Relaxed structures from a DFT study of interstitial O near the interface of Al2O3 on GaN(0001)

They can include metastable forms and reference structures, such as a clean host or a free molecule. Learned potentials proposed many of the starting structures, and made any amorphous part.

A periodic cell (Al104Ga150H8N150O159, charge -1, net moment 1 μB), relaxed in HSE06:
571
Lattice="11.037 11.47 0 -11.92 11.47 0 -0.3313 -0.3754 23.6772" pbc="T T T"
N -3.621 5.498 0.045
N 0.796 10.089 0.039
N -4.055 16.967 0.049
N 0.347 21.558 0.042
N 2.526 3.997 0.089
N -0.526 4.785 0.115
N -3.178 13.927 0.118
N 8.297 13.924 0.117
N 2.082 15.475 0.087
N -0.964 16.255 0.13
N 0.334 1.686 0.199
N 4.752 6.264 0.167
N -4.517 8.556 0.152
N 6.966 8.554 0.155
N -7.576 9.366 0.187
N 3.908 9.367 0.179
N -5.382 11.644 0.236
N 6.097 11.644 0.239
N -0.104 13.159 0.197
N 4.304 17.736 0.168
N 1.686 7.061 0.25
N -1.431 7.833 0.28
N -2.323 10.89 0.277
N 9.152 10.886 0.287
N 1.24 18.533 0.26
N -1.875 19.3 0.296
Ga -8.937 10.626 0.744
Ga 2.548 10.626 0.738
Ga -6.763 12.953 0.677
Ga 4.716 12.954 0.676
Ga -9.765 13.66 0.71
Ga 1.718 13.663 0.705
Ga -4.565 15.209 0.676
Ga 6.912 15.207 0.673
Ga -1.005 3.012 0.766
Ga 1.221 5.242 0.793
Ga -1.9 6.005 0.791
Ga -4.925 6.752 0.767
Ga 3.485 7.576 0.808
Ga 0.343 8.357 0.826
Ga -5.812 9.829 0.824
Ga 5.668 9.828 0.823
Ga -0.511 11.337 0.793
Ga -3.619 12.2 0.849
Ga -1.444 14.479 0.773
Ga -7.61 15.942 0.751
Ga 3.869 15.941 0.752
Ga 0.784 16.714 0.806
Ga -2.342 17.473 0.806
Ga -5.364 18.221 0.77
Ga 3.039 19.045 0.817
Ga -0.101 19.829 0.837
Ga -0.959 22.808 0.801
Ga -2.79 9.082 0.873
Ga 8.684 9.082 0.888
Ga 7.858 12.201 0.855
N 2.111 2.204 2.679
N -0.977 2.975 2.72
N 4.306 4.494 2.714
N 1.227 5.266 2.738
N -1.866 6.019 2.745
N -4.95 6.791 2.728
N 6.531 6.791 2.733
N 3.439 7.567 2.749
N -8.941 10.627 2.71
N 2.543 10.626 2.706
N -0.524 11.379 2.737
N 10.952 11.379 2.745
N -6.737 12.916 2.668
N 4.744 12.916 2.669
N 1.671 13.676 2.677
N -1.418 14.446 2.724
N -4.525 15.202 2.678
N 6.955 15.201 2.676
N 3.865 15.965 2.716
N 0.786 16.737 2.748
N 0.354 8.335 2.763
N -2.755 9.094 2.798
N 8.723 9.095 2.812
N -5.833 9.86 2.761
N 5.65 9.859 2.762
N -3.633 12.166 2.776
N 7.847 12.165 2.783
N -2.307 17.488 2.757
N 2.994 19.038 2.756
N -0.089 19.806 2.772
Ga -8.49 12.41 3.347
Ga 2.992 12.409 3.343
Ga -6.282 14.69 3.334
Ga 5.199 14.69 3.333
Ga 0.351 1.703 3.364
Ga 2.548 3.98 3.358
Ga -0.537 4.753 3.38
Ga -3.638 5.503 3.352
Ga 4.762 6.276 3.355
Ga 1.674 7.047 3.385
Ga -1.42 7.806 3.381
Ga -4.522 8.572 3.396
Ga 6.955 8.572 3.406
Ga -7.612 9.362 3.37
Ga 3.87 9.361 3.367
Ga 0.797 10.116 3.395
Ga -2.299 10.887 3.39
Ga 9.178 10.888 3.404
Ga -5.413 11.66 3.367
Ga 6.067 11.659 3.369
Ga -0.087 13.171 3.358
Ga -3.194 13.958 3.37
Ga 8.286 13.959 3.372
Ga 2.108 15.45 3.363
Ga -0.978 16.222 3.39
Ga -4.08 16.972 3.361
Ga 4.321 17.748 3.356
Ga 1.231 18.519 3.394
Ga -1.862 19.277 3.392
Ga 0.352 21.588 3.406
N 0.348 1.699 5.323
N -2.735 2.474 5.331
N 2.54 3.986 5.316
N -0.535 4.75 5.332
N -3.631 5.52 5.304
N 4.76 6.291 5.308
N 1.666 7.046 5.333
N -1.417 7.811 5.332
N -4.515 8.592 5.337
N -7.616 9.363 5.321
N 3.87 9.362 5.319
N 0.787 10.112 5.339
N -2.293 10.887 5.336
N -5.403 11.658 5.317
N 6.078 11.657 5.32
N -8.498 12.413 5.307
N 2.984 12.412 5.304
N -0.093 13.168 5.316
N -3.179 13.944 5.327
N -6.279 14.699 5.296
N 5.203 14.699 5.294
N 2.099 15.457 5.322
N -0.977 16.221 5.343
N -4.071 16.989 5.313
N 4.316 17.765 5.309
N 1.221 18.517 5.342
N -1.857 19.281 5.342
N 0.341 21.582 5.35
N 6.966 8.591 5.35
N 9.185 10.887 5.352
Ga 4.311 4.503 5.931
Ga -4.947 6.799 5.942
Ga -8.048 7.573 5.949
Ga 3.436 7.571 5.943
Ga 3.875 15.974 5.925
Ga -0.088 -0.075 6
Ga 2.103 2.21 5.983
Ga -0.967 2.97 5.987
Ga -4.07 3.743 5.951
Ga 1.224 5.263 5.981
Ga -1.867 6.023 5.955
Ga 6.529 6.797 5.95
Ga 0.346 8.326 5.976
Ga -2.736 9.099 5.96
Ga 8.746 9.096 5.975
Ga -5.847 9.873 5.952
Ga 5.635 9.876 5.962
Ga -8.935 10.637 5.979
Ga 2.548 10.634 5.971
Ga -0.529 11.391 5.985
Ga -3.629 12.154 5.96
Ga 7.846 12.158 5.97
Ga -6.736 12.923 5.952
Ga 4.747 12.923 5.95
Ga 1.662 13.674 5.976
Ga -1.41 14.434 5.981
Ga -4.515 15.21 5.951
Ga 0.784 16.734 5.988
Ga -2.309 17.496 5.965
Ga -0.097 19.797 5.988
N 2.094 2.215 7.945
N -4.062 3.747 7.899
N 4.305 4.516 7.875
N 1.215 5.265 7.943
N -1.87 6.017 7.899
N -4.938 6.82 7.884
N 6.541 6.816 7.894
N -8.056 7.584 7.896
N 3.435 7.581 7.888
N 0.347 8.323 7.926
N -2.724 9.106 7.905
N -5.854 9.887 7.897
N 5.634 9.891 7.911
N -8.949 10.642 7.927
N 2.541 10.638 7.919
N -0.516 11.383 7.939
N -3.623 12.143 7.912
N 7.849 12.15 7.925
N -6.748 12.927 7.899
N 4.737 12.93 7.897
N 1.653 13.676 7.939
N -1.399 14.424 7.942
N -4.509 15.213 7.899
N 3.872 15.988 7.868
N -2.311 17.494 7.914
N -0.095 19.792 7.94
N -3.153 20.567 7.923
N -0.075 -0.081 7.957
N -0.955 2.964 7.95
N 0.776 16.737 7.957
Ga -2.736 2.466 8.547
Ga -6.711 6.311 8.481
Ga 4.767 6.303 8.491
Ga 1.683 7.057 8.549
Ga -1.428 7.793 8.543
Ga -4.506 8.623 8.504
Ga 6.979 8.62 8.51
Ga -7.62 9.373 8.539
Ga 3.865 9.366 8.54
Ga -5.407 11.675 8.545
Ga -3.184 13.927 8.537
Ga -6.29 14.713 8.507
Ga 5.198 14.714 8.503
Ga 2.131 15.457 8.541
Ga 0.351 1.683 8.648
Ga 2.559 3.996 8.566
Ga -0.565 4.764 8.594
Ga -3.634 5.538 8.553
Ga -10.691 10.093 8.615
Ga 0.794 10.098 8.595
Ga -2.278 10.884 8.579
Ga 9.193 10.887 8.58
Ga 6.067 11.683 8.57
Ga -8.503 12.417 8.594
Ga 2.986 12.412 8.585
Ga -0.092 13.139 8.637
Ga -1.014 16.221 8.577
Ga -4.075 16.999 8.553
Ga 1.235 18.534 8.573
Ga -1.854 19.262 8.582
N -6.704 6.338 10.398
N 4.785 6.322 10.414
N -4.502 8.675 10.432
N 6.995 8.667 10.439
N -6.293 14.735 10.431
N 5.2 14.742 10.426
N -2.727 2.473 10.484
N 2.581 4.009 10.529
N -3.665 5.55 10.509
N 1.713 7.044 10.505
N -1.441 7.763 10.472
N -7.636 9.39 10.478
N 3.859 9.376 10.483
N -2.244 10.889 10.534
N 9.216 10.893 10.526
N -5.424 11.718 10.486
N 6.036 11.731 10.527
N 2.963 12.417 10.539
N -3.18 13.931 10.471
N 2.162 15.461 10.501
N -1.041 16.216 10.548
N -4.1 17.001 10.512
N -1.849 19.226 10.534
N -0.589 4.772 10.57
N -10.68 10.031 10.578
N 0.817 10.042 10.555
N -8.531 12.423 10.551
N -0.095 13.1 10.641
N 1.252 18.51 10.553
N 0.349 1.653 10.651
Ga -4.078 3.741 11.049
Ga 0.782 16.698 11.001
Ga 4.368 4.563 11.086
Ga 1.224 5.275 11.084
Ga -4.974 6.88 11.063
Ga 6.518 6.867 11.053
Ga -7.993 7.598 11.087
Ga 3.485 7.582 11.091
Ga 0.326 8.24 11.131
Ga -2.716 9.106 11.068
Ga 8.775 9.112 11.086
Ga -5.852 9.929 11.055
Ga 5.639 9.917 11.059
Ga -1.446 14.401 11.139
Ga -4.531 15.191 11.055
Ga 3.942 16.044 11.063
Ga 2.12 2.253 11.248
Ga -0.993 2.961 11.163
Ga -8.946 10.635 11.209
Ga 2.554 10.628 11.199
Ga -3.633 12.145 11.162
Ga 7.843 12.158 11.168
Ga -6.759 12.99 11.152
Ga 4.697 13.027 11.193
Ga 1.681 13.702 11.2
Ga -0.104 19.717 11.248
Ga -1.941 6.047 11.278
Ga -0.49 11.248 11.335
Ga -11.991 11.283 11.299
Ga -2.383 17.491 11.269
H -3.598 12.117 12.702
H 7.892 12.119 12.707
O -4.935 7.41 12.824
O 6.601 7.352 12.818
O 0.644 16.521 12.831
O 1.113 5.229 12.918
O 3.853 7.449 12.899
O -7.627 7.517 12.89
O 0.097 7.827 12.918
O -2.451 8.96 12.899
O 5.358 9.907 12.876
O -6.165 10.015 12.866
O -7.044 13.326 12.937
O 4.313 13.553 12.937
O -4.606 14.846 12.877
O 6.892 14.873 12.878
O -7.2 16.198 12.939
O 4.357 16.314 12.89
O -2.845 20.426 12.912
O 1.388 13.967 13.037
O 1.837 2.596 13.084
O -1.071 3.094 13.091
O -2.503 6.118 13.113
O -8.939 10.875 13.093
O 2.631 10.9 13.079
O -1.537 14.49 13.069
O -2.879 17.6 13.131
O -0.695 22.185 13.093
O -0.145 10.633 13.158
O -0.22 19.34 13.158
Al -3.382 7.67 13.658
Al -6.332 14.739 13.749
Al 5.189 14.865 13.736
Al -3.771 19.133 13.655
Al 0.496 3.786 13.824
Al 5.304 8.287 13.805
Al -6.218 8.407 13.807
Al 0.047 15.082 13.786
Al -2.735 2.929 13.883
Al 4.21 10.768 13.94
Al -7.316 10.941 13.915
Al -3.201 14.366 13.883
Al 3.576 17.547 13.93
Al 0.384 17.865 13.936
Al 3.97 6.019 13.961
Al -0.924 9.053 14.003
Al 0.812 6.666 14.096
Al -1.354 20.678 14.06
Al -10.359 11.152 14.313
Al 1.226 11.318 14.286
Al 2.443 14.019 14.489
Al -9.177 13.92 14.618
O -3.256 12.79 14.747
O 8.204 12.816 14.73
O 6.976 8.583 14.844
O -0.746 16.721 14.817
O 1.966 17.693 14.762
O -0.318 5.324 14.858
Al -2.196 5.745 14.914
O 2.422 6.181 14.87
O -4.548 8.64 14.853
Al -2.59 17.203 14.917
O 5.117 6.797 15.03
O 4.266 9.326 14.979
O -7.265 9.456 14.957
O -6.397 11.935 15.033
O 5.07 11.904 14.96
O -7.817 15.032 15.034
O 3.682 15.239 14.993
O -6.427 6.902 15.064
O -2.037 7.598 15.073
O -0.044 12.355 15.081
O -2.277 19.088 15.102
O 0.39 0.799 15.161
O -2.51 4.018 15.205
O 0.416 8.228 15.221
O -1.958 10.208 15.207
O 9.43 10.234 15.195
O -8.914 12.252 15.237
O 2.601 12.412 15.206
O -5.267 14.434 15.229
O 6.184 14.451 15.226
O -2.94 15.478 15.181
O 0.257 21.114 15.241
O 1.266 3.199 15.421
Al -1.756 11.952 15.35
Al 9.675 11.958 15.356
O 0.918 14.7 15.353
Al 6.556 12.632 15.549
O 1.438 10.127 15.587
Al -4.89 12.625 15.587
O -4.019 5.911 15.669
O -4.381 17.396 15.68
Al -3.473 9.612 15.91
Al 7.955 9.619 15.927
Al -4.994 7.333 16.123
Al 6.492 7.3 16.123
Al -4.033 4.208 16.318
Al -4.443 15.674 16.298
O -4.179 11.078 16.528
O 7.253 11.086 16.516
Al -7.421 12.3 16.508
Al 4.026 12.317 16.459
Al 1.968 17.968 16.512
Al -0.228 4.976 16.635
Al 2.377 6.371 16.625
Al -7.423 9.158 16.643
Al 0.21 13.452 16.599
Al -0.598 16.516 16.615
Al 0.562 1.934 16.651
Al 3.985 9.11 16.667
Al 3.91 15.475 16.742
O -8.913 8.226 16.841
Al 0.968 8.99 16.831
O -1.555 12.863 16.841
Al -7.534 15.388 16.761
O -1.19 1.351 16.865
O 0.302 17.94 16.917
Al 0.524 20.584 16.894
O -1.788 5.816 16.954
O 2.581 8.078 16.995
O -2.184 17.285 16.963
Al -2.305 19.069 17.019
Al -1.897 7.594 17.056
O -3.538 8.28 17.096
O 7.968 8.269 17.082
O 0.778 6.205 17.206
O -5.752 12.878 17.206
O 5.687 12.877 17.16
O 5.311 8.033 17.34
O -8.09 13.804 17.318
O 3.395 13.874 17.269
O -6.176 8.056 17.353
O 3.951 10.741 17.427
O -5.965 15.96 17.395
O 5.479 15.988 17.409
O 2.792 16.716 17.434
O -1.158 20.362 17.439
O -0.158 3.463 17.539
O 3.296 5.143 17.487
O -0.734 8.886 17.451
O -7.511 10.744 17.464
O -0.476 15.004 17.502
O -2.987 3.798 17.792
O -3.39 15.267 17.772
Al -1.9 2.447 18.03
Al 6.699 11.823 18.039
Al -2.317 13.912 18.004
Al -4.738 11.805 18.056
O -10.448 12.841 18.115
O 1.093 12.868 18.093
O 1.547 9.815 18.502
O -9.938 9.852 18.484
Al -2.425 5.338 18.715
O -3.401 12.64 18.738
Al -2.849 16.808 18.693
O 8.032 12.642 18.751
Al 2.837 13.788 18.938
O -1.794 7.161 19.002
Al -8.613 13.788 19.001
O -2.221 18.683 19.003
Al -6.419 7.681 19.068
Al 5.066 7.675 19.059
Al -1.17 9.331 19.118
Al -1.662 20.758 19.123
O -5.559 10.778 19.234
O 5.894 10.79 19.222
Al -10.41 11.442 19.215
Al 1.11 11.429 19.173
Al -6.021 16.11 19.219
Al 5.44 16.104 19.229
Al 4.075 10.649 19.328
O -0.618 11.039 19.312
O 1.684 15.151 19.343
O -1.089 22.47 19.337
Al 0.286 3.427 19.412
O 2.11 3.645 19.369
Al 2.939 5.287 19.406
O -6.837 6.017 19.447
O -7.743 8.815 19.44
O -2.776 10.112 19.384
O 8.668 10.106 19.368
Al -7.385 10.65 19.354
Al -0.133 14.938 19.387
Al 2.481 16.793 19.381
O -0.938 2.157 19.541
O -0.795 4.909 19.503
O 4.663 6.012 19.464
O 3.76 8.816 19.455
O -1.349 13.665 19.507
O -1.207 16.424 19.454
O 1.227 18.116 19.474
O 1.711 6.621 19.567
Al 1.944 8.431 19.648
O -8.538 12.065 19.604
O 2.95 12.077 19.586
O -3.951 5.19 19.728
Al 9.389 11.947 19.68
Al -2.05 11.976 19.685
O 4.345 14.743 19.686
O -7.119 14.751 19.691
O -4.369 16.661 19.713
Al 1.49 19.919 19.659
Al -0.18 6.631 19.786
Al -0.641 18.131 19.817
O -4.992 8.092 19.944
O 6.489 8.097 19.942
Al -4.354 9.674 19.863
Al 7.09 9.693 19.869
O 0.099 8.472 20.081
O -0.338 19.966 20.092
O -10.345 11.186 21.146
O 1.137 11.194 21.139
O 0.533 3.592 21.335
O 3.072 5.087 21.322
O -7.499 10.622 21.326
O 3.976 10.636 21.323
O 0.096 15.094 21.318
O 2.596 16.601 21.31
O -2.603 12.102 21.415
O 8.85 12.085 21.418
O -5.189 13.565 21.359
O 6.278 13.562 21.362
O -9.448 8.655 21.478
O 2.034 8.664 21.474
O -6.099 16.238 21.543
O 5.356 16.239 21.54
O -2.528 3.848 21.6
O -0.693 6.31 21.552
O -4.235 9.752 21.634
O 7.225 9.756 21.64
O -8.512 13.738 21.558
O 2.955 13.75 21.567
Al -6.681 14.414 21.571
Al 4.783 14.408 21.558
O -2.953 15.322 21.596
O -1.146 17.782 21.56
Al -3.88 5.125 21.657
O -3.459 6.919 21.733
O -1.443 9.267 21.749
Al -8.759 11.916 21.678
Al 2.717 11.924 21.673
Al -4.309 16.597 21.656
O -3.903 18.388 21.733
O -6.653 7.643 21.754
O 4.83 7.642 21.76
Al 0.482 9.595 21.76
O -1.903 20.726 21.753
Al 0.024 21.062 21.768
Al 2.232 3.618 21.877
Al -0.877 4.516 21.893
Al -4.848 8.066 21.89
Al 6.626 8.066 21.889
Al -3.575 13.603 21.908
Al 7.894 13.598 21.904
Al 1.793 15.108 21.874
Al -1.31 15.986 21.922
Al 4.488 5.892 21.976
Al -7.819 9.004 22.006
Al 3.663 9.012 21.991
Al 4.032 17.365 21.979
Al -1.84 7.522 22.124
Al -2.712 10.473 22.133
Al 8.75 10.468 22.145
Al -2.296 18.991 22.147
H -0.015 1.293 22.857
H 1.346 6.715 22.909
H -5.678 11.239 22.895
H 5.8 11.24 22.898
H -0.455 12.765 22.855
H 0.904 18.184 22.919
N -8.83 11.979 23.658
N 2.65 11.982 23.659
N -6.662 14.335 23.66
N 4.814 14.336 23.662
